Relaxed structures: P41212 Ti5Si4(101) on Pm-3n Mo3Si(100)

1 cell of Ti5Si4(101) on 4 of Mo3Si(100), with [010] along [011]; the film is strained by +3.4% and −0.3% in the plane and −0.8% along its normal. The learned potential PET-MAD placed the film on the substrate, for up to three pairs of terminations. DFT then relaxed up to 6 Å on each side of the interface, with the rest of the substrate held and the rest of the film rigid, and the same atoms of each slab alone.

The interface (60 Mo, 52 Si and 40 Ti atoms), relaxed in r2SCAN+rVV10:
152
Lattice="4.8845 4.8845 0 -9.7689 9.7689 0 0 0 35.84" pbc="T T F"
Si 2.441 2.441 6.659
Si -2.443 7.326 6.659
Si 2.441 7.326 6.659
Si -2.443 12.21 6.659
Mo -3.616 4.878 6.775
Mo -1.266 4.885 6.778
Mo 1.268 4.878 6.775
Mo 3.619 4.885 6.778
Mo -8.501 9.763 6.775
Mo -6.15 9.769 6.778
Mo -3.616 9.763 6.775
Mo -1.266 9.769 6.778
Mo 0 2.441 7.595
Mo -4.884 7.326 7.595
Mo 0 7.326 7.595
Mo -4.884 12.21 7.595
Si 0.002 0.002 9.023
Mo -2.441 3.661 9.033
Mo 2.443 3.661 9.033
Si -4.883 4.886 9.023
Si 0.002 4.886 9.023
Mo -2.441 6.11 9.034
Mo 2.443 6.11 9.034
Mo -7.325 8.545 9.033
Mo -2.441 8.545 9.033
Si -4.883 9.771 9.023
Mo -7.326 10.995 9.034
Mo -2.441 10.995 9.034
Mo 0.001 2.442 10.163
Mo -4.884 7.326 10.163
Mo 0.001 7.326 10.163
Mo -4.884 12.211 10.163
Si -2.442 2.442 11.413
Si 2.442 2.442 11.413
Mo -3.663 4.884 11.413
Mo -1.221 4.884 11.413
Mo 1.221 4.884 11.413
Mo 3.663 4.884 11.413
Si -7.327 7.327 11.413
Si -2.442 7.327 11.413
Mo -8.548 9.769 11.413
Mo -6.106 9.769 11.413
Mo -3.663 9.769 11.413
Mo -1.221 9.769 11.413
Mo 0.008 2.453 12.64
Mo -4.883 7.318 12.637
Mo -0.011 7.34 12.63
Mo -4.875 12.204 12.642
Mo -2.45 3.674 13.826
Mo 2.463 3.669 13.775
Si -0.02 4.893 13.812
Si 4.88 4.887 13.814
Mo 2.447 6.131 13.804
Mo -7.323 8.539 13.817
Si -4.879 9.764 13.846
Mo -7.328 10.999 13.799
Mo -2.446 10.983 13.845
Si -4.886 4.89 13.907
Mo -2.457 6.123 13.857
Mo -2.435 8.538 13.874
Mo -0.003 2.456 15.1
Mo -4.891 7.321 15.088
Mo -0.006 7.343 15.072
Mo -4.898 12.193 15.107
Si 2.45 2.55 16.143
Mo 1.306 4.92 16.102
Si -2.444 2.523 16.199
Mo -1.212 4.87 16.225
Mo 3.7 4.924 16.239
Mo -6.123 9.739 16.242
Mo -8.558 9.786 16.173
Si -2.511 12.223 16.2
Mo -3.698 9.712 16.321
Mo -3.655 4.893 16.414
Si -2.443 7.321 16.372
Mo -1.232 9.737 16.376
Mo -5.061 7.323 17.516
Mo 0.035 7.302 17.564
Mo 0.183 2.417 17.715
Mo -4.921 12.277 17.676
Si -7.259 11.014 18.127
Si 0.285 4.905 18.281
Si -2.72 10.928 18.342
Ti 2.602 6.3 18.448
Ti -7.572 8.568 18.594
Ti 2.519 3.693 18.738
Si -3.366 6.081 18.801
Si 4.797 4.88 18.885
Ti -1.961 4.047 19.093
Ti -5.232 9.802 19.117
Ti -2.735 8.579 19.319
Ti 0.148 8.902 19.498
Si -1.315 6.581 19.932
Ti -5.592 6.896 19.881
Si 0.457 3.451 20.172
Ti 1.112 6.102 20.28
Ti -8.079 10.937 20.449
Si -5.786 12.126 20.429
Ti -3.427 11.181 20.846
Si -6.928 8.73 20.982
Ti -0.903 1.683 21.331
Si -2.922 3.412 21.348
Si -4.471 8.675 21.342
Si -1.319 9.829 21.384
Ti -3.554 5.964 21.611
Ti -0.773 4.838 21.89
Ti -4.404 13.642 21.96
Ti 2.149 3.558 22.16
Ti -0.378 7.629 22.163
Si 1.842 6.172 22.647
Ti -6.213 7.141 22.749
Ti -6.033 10.528 22.667
Si 1.145 1.159 23.027
Ti -3.007 8.998 23.33
Si -3.737 11.537 23.496
Si -1.941 6.413 23.607
Si -0.413 9.775 23.585
Si -0.17 3.099 23.692
Ti -2.725 3.757 23.953
Si -5.653 12.869 24.108
Ti 0.337 5.477 24.426
Ti 3.608 5.633 24.504
Si -5.539 8.531 24.684
Ti -8.083 9.032 25.012
Ti 1.922 2.485 25.088
Ti -4.05 6.426 25.07
Ti -1.976 11.027 25.322
Ti -0.86 8.154 25.551
Ti -4.951 10.832 25.628
Si -1.807 5.598 25.861
Si 1.752 7.035 25.943
Si -3.421 8.774 25.879
Ti -0.645 3.328 26.165
Si 1.754 4.664 26.363
Si 0.397 1.023 26.558
Ti -5.744 13.321 26.702
Si -3.419 12.299 27.012
Si -6.967 10.747 27.121
Si -5.147 5.638 27.265
Ti -5.782 8.24 27.309
Ti -3.136 4.078 27.468
Ti -0.06 5.951 27.619
Ti -2.889 7.035 27.721
Ti -2.716 9.983 27.913
Ti 3.249 6.157 28.002
Ti 1.434 2.97 28.2
Si -0.722 8.346 28.272
Ti -8.671 9.407 28.591
Si -0.964 3.735 28.72
Ti -5.103 11.497 28.774
Si -2.623 12.158 29.235
Si 3.595 3.948 29.263

The strained slab of P41212 Ti5Si4(101) alone (32 Si and 40 Ti atoms), relaxed in r2SCAN+rVV10:
72
Lattice="4.8845 4.8845 0 -9.7689 9.7689 0 0 0 25.6" pbc="T T F"
Si 0.518 4.214 7.114
Si -7.709 10.368 7.069
Ti -0.102 1.738 7.59
Si -3.056 10.758 7.619
Ti 2.617 2.979 7.756
Si -3.353 6.161 8.142
Ti -3.859 13.119 8.168
Ti -5.504 10.062 8.373
Ti -1.664 4.176 8.48
Ti 0.228 8.882 8.66
Ti -5.741 6.78 8.753
Ti -2.702 8.608 8.921
Ti 1.408 5.946 9.082
Si -1.175 6.596 9.136
Si 3.941 4.767 9.241
Si 0.638 3.443 9.35
Ti -8.133 10.872 9.668
Si -5.783 12.114 9.827
Si -7.028 8.597 10.006
Ti -3.486 11.075 10.224
Si -2.932 3.446 10.497
Si -4.649 8.575 10.458
Si -1.211 9.933 10.544
Ti -0.847 1.929 10.732
Ti -3.543 6.018 10.854
Ti -0.656 4.887 11.064
Ti -0.379 7.695 11.332
Ti -4.324 13.645 11.286
Ti 2.236 3.657 11.358
Si 1.754 6.212 11.711
Ti -6.048 10.463 11.881
Ti -6.227 7.183 11.953
Si 1.189 1.201 12.265
Ti -3.062 9.014 12.447
Si -3.724 11.569 12.704
Si -1.927 6.445 12.815
Si -0.399 9.807 12.794
Si -0.156 3.132 12.9
Ti -2.712 3.789 13.161
Si -5.64 12.902 13.317
Ti 0.351 5.51 13.635
Ti 3.622 5.665 13.712
Si -5.526 8.564 13.893
Ti -8.069 9.064 14.22
Ti 1.935 2.518 14.297
Ti -4.036 6.458 14.278
Ti -1.963 11.059 14.53
Ti -0.847 8.186 14.76
Ti -4.937 10.865 14.836
Si -1.794 5.631 15.07
Si -3.408 8.807 15.087
Si 1.766 7.067 15.151
Ti -0.632 3.361 15.373
Si 1.768 4.697 15.571
Si 0.41 1.056 15.766
Ti -5.731 13.353 15.911
Si -3.405 12.332 16.221
Si -6.953 10.78 16.33
Si -5.134 5.67 16.473
Ti -5.768 8.273 16.517
Ti -3.122 4.111 16.677
Ti -0.046 5.983 16.827
Ti -2.875 7.068 16.93
Ti -2.702 10.016 17.122
Ti 3.262 6.189 17.21
Ti 1.448 3.003 17.409
Si -0.709 8.379 17.481
Ti -8.657 9.44 17.799
Si -0.951 3.768 17.928
Ti -5.089 11.529 17.983
Si -2.609 12.191 18.443
Si 3.609 3.98 18.471

The interface (60 Mo, 52 Si and 40 Ti atoms), relaxed in r2SCAN+rVV10:
152
Lattice="4.8845 4.8845 0 -9.7689 9.7689 0 0 0 35.84" pbc="T T F"
Si 2.441 2.441 6.63
Si -2.443 7.326 6.63
Si 2.441 7.326 6.63
Si -2.443 12.21 6.63
Mo -3.616 4.878 6.745
Mo -1.266 4.885 6.748
Mo 1.268 4.878 6.745
Mo 3.619 4.885 6.748
Mo -8.501 9.763 6.745
Mo -6.15 9.769 6.748
Mo -3.616 9.763 6.745
Mo -1.266 9.769 6.748
Mo 0 2.441 7.565
Mo -4.884 7.326 7.565
Mo 0 7.326 7.565
Mo -4.884 12.21 7.565
Si 0.002 0.002 8.993
Mo -2.441 3.661 9.003
Mo 2.443 3.661 9.003
Si -4.883 4.886 8.993
Si 0.002 4.886 8.993
Mo -2.441 6.11 9.004
Mo 2.443 6.11 9.004
Mo -7.325 8.545 9.003
Mo -2.441 8.545 9.003
Si -4.883 9.771 8.993
Mo -7.326 10.995 9.004
Mo -2.441 10.995 9.004
Mo 0.001 2.442 10.133
Mo -4.884 7.326 10.133
Mo 0.001 7.326 10.133
Mo -4.884 12.211 10.133
Si -2.442 2.442 11.384
Si 2.442 2.442 11.384
Mo -3.663 4.884 11.384
Mo -1.221 4.884 11.384
Mo 1.221 4.884 11.384
Mo 3.663 4.884 11.384
Si -7.327 7.327 11.384
Si -2.442 7.327 11.384
Mo -8.548 9.769 11.384
Mo -6.106 9.769 11.384
Mo -3.663 9.769 11.384
Mo -1.221 9.769 11.384
Mo 0.008 2.421 12.643
Mo -4.902 7.344 12.588
Mo -0.001 7.33 12.555
Mo -4.872 12.215 12.611
Mo -2.438 3.653 13.777
Mo 2.477 3.655 13.795
Si -4.889 4.905 13.793
Si 0.008 4.85 13.759
Mo -2.46 6.132 13.764
Mo 2.456 6.124 13.805
Mo -2.451 8.546 13.796
Mo -7.326 10.975 13.835
Mo -2.456 11.005 13.822
Mo -7.321 8.531 13.878
Si -9.754 9.774 13.892
Si -4.889 9.787 13.854
Mo -0.025 7.339 14.93
Mo -4.894 7.345 15.006
Mo -4.84 12.217 15.075
Mo 0.036 2.423 15.158
Mo -1.275 4.897 16.072
Mo 1.262 4.916 16.097
Mo -3.669 4.93 16.151
Mo -1.266 9.761 16.177
Si -7.222 12.102 16.16
Si -2.387 2.483 16.312
Mo 3.698 4.856 16.33
Si -2.463 7.334 16.339
Mo -6.14 9.724 16.327
Mo -3.663 9.759 16.268
Mo -8.548 9.762 16.479
Si -2.48 12.172 16.479
Mo 0.098 7.414 17.236
Mo -4.986 7.3 17.394
Mo -4.837 12.19 17.57
Mo -0.204 2.415 17.787
Ti 2.056 3.616 18.207
Si -0.163 5.035 18.216
Si -4.888 4.933 18.444
Si -4.822 9.677 18.639
Ti 2.177 6.055 18.679
Ti -2.547 4.078 18.852
Ti -7.032 11.107 18.957
Ti -7.109 8.389 19.087
Ti -2.321 10.45 19.271
Ti -0.719 7.414 19.424
Ti -4.033 7.28 19.621
Ti -4.889 14.564 19.612
Si -4.427 11.85 19.971
Si -1.109 2.367 20.207
Si 2.537 4.089 20.461
Ti 0.099 4.86 20.596
Si -2.245 5.94 20.832
Si 1.352 7.244 20.79
Ti -4.662 4.694 21.012
Si -5.917 6.958 21.234
Si -2.292 8.504 21.192
Si -7.451 10.076 21.238
Ti -4.859 9.538 21.515
Ti 0.914 2.426 21.58
Ti -5.981 12.305 21.918
Ti -3.23 12.641 22.085
Ti -2.056 3.851 22.166
Ti 2.606 5.574 22.39
Si -9.502 9.9 22.512
Ti -3.715 6.868 22.712
Ti -0.426 7.038 22.73
Si 0.12 4.471 23.14
Ti -1.869 10.005 23.25
Si -4.171 4.48 23.525
Si -5.994 7.81 23.552
Si -4.415 11.128 23.634
Si 2.04 3.13 23.72
Ti -7.067 10.335 23.989
Si 2.04 7.41 24.136
Ti -0.311 2.02 24.532
Ti -5.35 13.405 24.462
Si -2.291 7.535 24.696
Ti -1.818 4.976 25.041
Ti 1.42 5.213 25.117
Ti -4.388 9.021 25.084
Ti -4.686 6.203 25.343
Ti -0.002 8.107 25.625
Ti -2.665 12.225 25.571
Si -2.037 9.674 25.894
Si -5.215 11.254 25.915
Si -8.685 9.938 25.986
Ti 2.262 2.651 26.198
Si 3.592 5.052 26.397
Si -0.056 3.689 26.583
Ti -2.419 2.429 26.733
Si -3.448 4.731 27.062
Si -0.092 6.092 27.121
Si -5.225 7.946 27.235
Ti -2.615 7.251 27.328
Ti -6.753 9.957 27.517
Ti -4.914 13.01 27.671
Ti -3.737 10.146 27.835
Ti 0.17 1.668 28.043
Ti -0.849 10.426 28.006
Ti 1.887 4.745 28.232
Si -7.396 7.522 28.265
Ti -1.43 4.388 28.625
Ti 0.508 7.954 28.84
Si -7.139 12.121 28.762
Si -3.528 5.578 29.257
Si 2.824 6.911 29.291
Si -2.026 8.669 29.254

The strained slab of P41212 Ti5Si4(101) alone (32 Si and 40 Ti atoms), relaxed in r2SCAN+rVV10:
72
Lattice="4.8845 4.8845 0 -9.7689 9.7689 0 0 0 25.6" pbc="T T F"
Si -0.409 5.271 7.062
Si -4.925 5.109 7.641
Ti 0.532 3.047 7.734
Ti 1.91 5.915 7.824
Si -4.664 9.73 8.136
Ti -2.574 4.249 8.178
Ti -0.712 7.519 8.367
Ti -6.745 11.299 8.522
Ti -4.035 7.327 8.75
Ti -6.843 8.441 8.674
Ti -2.21 10.37 8.922
Si -4.249 11.925 9.069
Si 2.462 3.897 9.228
Ti -9.616 9.705 9.163
Si -1.211 2.283 9.357
Ti 0.074 4.914 9.682
Si 1.295 7.262 9.868
Si -2.215 6.02 9.996
Ti -4.621 4.681 10.233
Si -2.227 8.406 10.444
Si -5.77 6.97 10.541
Si -7.349 10.12 10.567
Ti 0.914 2.443 10.736
Ti -4.787 9.521 10.846
Ti -5.927 12.404 11.06
Ti -2.06 3.864 11.32
Ti -3.14 12.664 11.322
Ti 2.602 5.485 11.357
Si -9.491 9.929 11.754
Ti -0.364 7 11.903
Ti -3.635 6.838 11.951
Si 0.159 4.465 12.276
Ti -1.812 9.985 12.449
Si -4.124 4.458 12.725
Si -5.931 7.796 12.796
Si -4.365 11.124 12.829
Si 2.09 3.126 12.914
Ti -7.017 10.33 13.183
Si 2.09 7.406 13.33
Ti -0.261 2.016 13.726
Ti -5.3 13.401 13.656
Si -2.241 7.53 13.891
Ti -1.768 4.971 14.235
Ti 1.47 5.209 14.311
Ti -4.338 9.017 14.279
Ti -4.636 6.199 14.537
Ti 0.048 8.102 14.819
Ti -2.615 12.221 14.765
Si -1.987 9.669 15.088
Si -5.165 11.25 15.109
Si -8.635 9.934 15.18
Ti 2.312 2.647 15.393
Si 3.642 5.048 15.591
Si -0.006 3.685 15.777
Ti -2.369 2.424 15.927
Si -3.398 4.727 16.257
Si -0.042 6.087 16.316
Si -5.175 7.942 16.429
Ti -2.566 7.247 16.522
Ti -6.703 9.953 16.711
Ti -4.864 13.005 16.865
Ti -3.687 10.142 17.029
Ti 0.22 1.664 17.237
Ti -0.799 10.421 17.2
Ti 1.937 4.741 17.427
Si -7.346 7.518 17.459
Ti -1.38 4.384 17.819
Ti 0.558 7.95 18.035
Si -7.089 12.117 17.956
Si -1.976 8.664 18.449
Si -2.011 2.022 18.485
Si -3.478 5.574 18.451

The interface (60 Mo, 52 Si and 40 Ti atoms), relaxed in r2SCAN+rVV10:
152
Lattice="4.8845 4.8845 0 -9.7689 9.7689 0 0 0 36" pbc="T T F"
Si 2.441 2.441 6.52
Si -2.443 7.326 6.52
Si 2.441 7.326 6.52
Si -2.443 12.21 6.52
Mo -3.616 4.878 6.636
Mo -1.266 4.885 6.639
Mo 1.268 4.878 6.636
Mo 3.619 4.885 6.639
Mo -8.501 9.763 6.636
Mo -6.15 9.769 6.639
Mo -3.616 9.763 6.636
Mo -1.266 9.769 6.639
Mo 0 2.441 7.456
Mo -4.884 7.326 7.456
Mo 0 7.326 7.456
Mo -4.884 12.21 7.456
Si 0.002 0.002 8.883
Mo -2.441 3.661 8.893
Mo 2.443 3.661 8.893
Si -4.883 4.886 8.883
Si 0.002 4.886 8.883
Mo -2.441 6.11 8.894
Mo 2.443 6.11 8.894
Mo -7.325 8.545 8.893
Mo -2.441 8.545 8.893
Si -4.883 9.771 8.883
Mo -7.326 10.995 8.894
Mo -2.441 10.995 8.894
Mo 0.001 2.442 10.024
Mo -4.884 7.326 10.024
Mo 0.001 7.326 10.024
Mo -4.884 12.211 10.024
Si -2.442 2.442 11.274
Si 2.442 2.442 11.274
Mo -3.663 4.884 11.274
Mo -1.221 4.884 11.274
Mo 1.221 4.884 11.274
Mo 3.663 4.884 11.274
Si -7.327 7.327 11.274
Si -2.442 7.327 11.274
Mo -8.548 9.769 11.274
Mo -6.106 9.769 11.274
Mo -3.663 9.769 11.274
Mo -1.221 9.769 11.274
Mo -0.005 2.44 12.486
Mo -4.881 7.327 12.498
Mo 0.001 7.34 12.472
Mo -4.88 12.193 12.49
Mo 2.433 3.646 13.669
Mo -2.439 3.659 13.703
Si -4.889 4.899 13.724
Si -0.018 4.887 13.684
Si 4.862 4.874 13.669
Mo -2.441 6.127 13.7
Mo 2.417 6.124 13.695
Mo -7.313 8.52 13.704
Mo -2.43 8.541 13.715
Si -4.872 9.762 13.739
Mo -7.338 10.98 13.677
Mo -2.431 10.996 13.716
Mo -0.048 2.417 14.937
Mo -4.863 7.35 14.947
Mo -0.017 7.355 14.901
Mo -4.878 12.173 14.933
Si 2.382 2.42 16.039
Mo -8.589 9.685 16.006
Mo 3.588 4.819 16.069
Mo -1.232 4.906 16.106
Mo 1.215 4.896 16.053
Mo -3.608 4.958 16.1
Si -2.427 2.487 16.231
Si -2.442 7.369 16.24
Mo -6.132 9.681 16.157
Mo -3.64 9.781 16.17
Mo -1.201 9.812 16.163
Si -2.469 12.184 16.263
Mo 0.112 7.501 17.28
Mo -0.045 2.273 17.435
Mo -4.974 7.432 17.417
Mo -5.13 11.979 17.409
Si -7.556 10.677 18.095
Si 4.524 4.528 18.331
Si 0.074 5.141 18.297
Ti 2.027 3.464 18.494
Si -4.557 5.127 18.46
Ti 2.5 6.224 18.695
Si -4.188 9.856 18.703
Ti -2.253 4.225 18.868
Ti -3.454 7.531 19.638
Ti -0.101 7.685 19.584
Ti -6.321 8.727 19.59
Ti -1.711 10.704 19.714
Ti -5.957 11.692 19.754
Si -0.358 2.821 20.068
Si -3.614 12.373 20.123
Ti -8.872 10.253 20.263
Si 3.213 4.379 20.469
Ti 0.733 5.209 20.73
Si -1.675 6.186 20.914
Si 2.007 7.5 20.904
Ti -4.045 4.956 21.142
Si -1.672 8.708 21.385
Si -5.188 7.252 21.483
Ti -4.126 9.833 21.718
Si -6.665 10.443 21.682
Ti 1.582 2.8 21.765
Ti -5.236 12.748 22.156
Ti -1.407 4.106 22.285
Ti -7.377 8.132 22.392
Ti 3.255 5.823 22.524
Si -8.817 10.293 22.836
Ti -3.013 7.129 22.926
Ti 0.239 7.333 22.893
Si 0.77 4.787 23.316
Ti -1.184 10.305 23.42
Si -3.496 4.75 23.73
Si -5.258 8.075 23.819
Si -3.736 11.431 23.841
Si 2.719 3.434 23.926
Ti -6.389 10.644 24.198
Si -2.166 2.835 24.343
Ti 0.365 2.319 24.733
Ti -4.671 13.716 24.67
Si -1.599 7.844 24.893
Ti -1.157 5.282 25.267
Ti 2.118 5.517 25.311
Ti -3.724 9.315 25.317
Ti -3.987 6.513 25.577
Ti -6.873 7.64 25.799
Ti 0.7 8.455 25.881
Si -1.368 9.976 26.074
Si -4.543 11.569 26.102
Si -8.002 10.245 26.194
Ti 2.946 2.955 26.4
Si 4.276 5.357 26.614
Si 0.63 3.981 26.771
Ti -1.731 2.756 26.944
Si 0.558 6.356 27.257
Si -2.753 5.127 27.402
Ti -1.815 7.688 27.466
Si -4.457 8.209 27.569
Ti -6.059 10.239 27.704
Ti -4.197 13.312 27.868
Ti -3.076 10.476 27.952
Ti -5.097 5.711 28.133
Ti 0.866 1.984 28.255
Ti 2.538 5.039 28.427
Si -6.666 7.768 28.522
Ti -0.74 4.675 28.784
Ti 1.222 8.121 28.888
Si -6.432 12.416 28.954
Si -1.387 2.345 29.527

The strained slab of P41212 Ti5Si4(101) alone (32 Si and 40 Ti atoms), relaxed in r2SCAN+rVV10:
72
Lattice="4.8845 4.8845 0 -9.7689 9.7689 0 0 0 25.6" pbc="T T F"
Si 3.788 4.066 7.118
Si 0.212 5.536 7.07
Si -7.698 10.482 7.188
Ti 1.329 3.25 7.55
Si -4.303 5.357 7.608
Ti 2.578 6.161 7.735
Si -3.981 9.971 8.142
Ti -1.933 4.59 8.152
Ti -0.114 7.773 8.336
Ti -5.963 11.657 8.433
Ti -6.237 8.761 8.556
Ti -3.385 7.573 8.713
Ti -1.549 10.652 8.896
Ti -9.156 9.868 9.046
Si -3.558 12.155 9.15
Si -0.556 2.618 9.251
Si 2.99 4.172 9.326
Ti 0.676 5.178 9.656
Si 1.926 7.546 9.804
Si -1.582 6.304 9.993
Ti -3.995 4.967 10.206
Si -1.6 8.686 10.418
Si -5.132 7.275 10.499
Si -6.718 10.434 10.521
Ti 1.486 2.727 10.76
Ti -4.141 9.829 10.833
Ti -5.295 12.698 11.055
Ti -1.435 4.127 11.273
Ti -7.374 8.091 11.319
Ti 3.22 5.783 11.35
Si -8.858 10.214 11.707
Ti -3.001 7.128 11.93
Ti 0.282 7.302 11.854
Si 0.774 4.766 12.256
Ti -1.166 10.298 12.398
Si -3.502 4.738 12.689
Si -5.264 8.063 12.779
Si -3.742 11.419 12.8
Si 2.714 3.421 12.886
Ti -6.395 10.631 13.157
Si -2.172 2.822 13.303
Ti -4.677 13.704 13.629
Ti 0.359 2.307 13.693
Si -1.605 7.832 13.852
Ti -1.162 5.27 14.227
Ti 2.112 5.505 14.271
Ti -3.73 9.303 14.276
Ti -3.993 6.501 14.536
Ti -6.879 7.628 14.759
Ti 0.695 8.442 14.841
Si -1.373 9.964 15.033
Si -4.549 11.557 15.062
Si -8.008 10.232 15.153
Ti 2.94 2.942 15.36
Si 4.27 5.344 15.574
Si 0.624 3.969 15.731
Ti -1.737 2.744 15.903
Si 0.552 6.344 16.217
Si -2.759 5.115 16.361
Ti -1.821 7.676 16.426
Si -4.463 8.196 16.528
Ti -6.065 10.227 16.663
Ti -4.203 13.3 16.827
Ti -3.082 10.464 16.912
Ti -5.103 5.699 17.093
Ti 0.86 1.972 17.214
Ti 2.532 5.026 17.387
Si -6.672 7.756 17.481
Ti -0.746 4.663 17.743
Ti 1.216 8.109 17.848
Si -6.438 12.404 17.914
Si -1.393 2.332 18.486
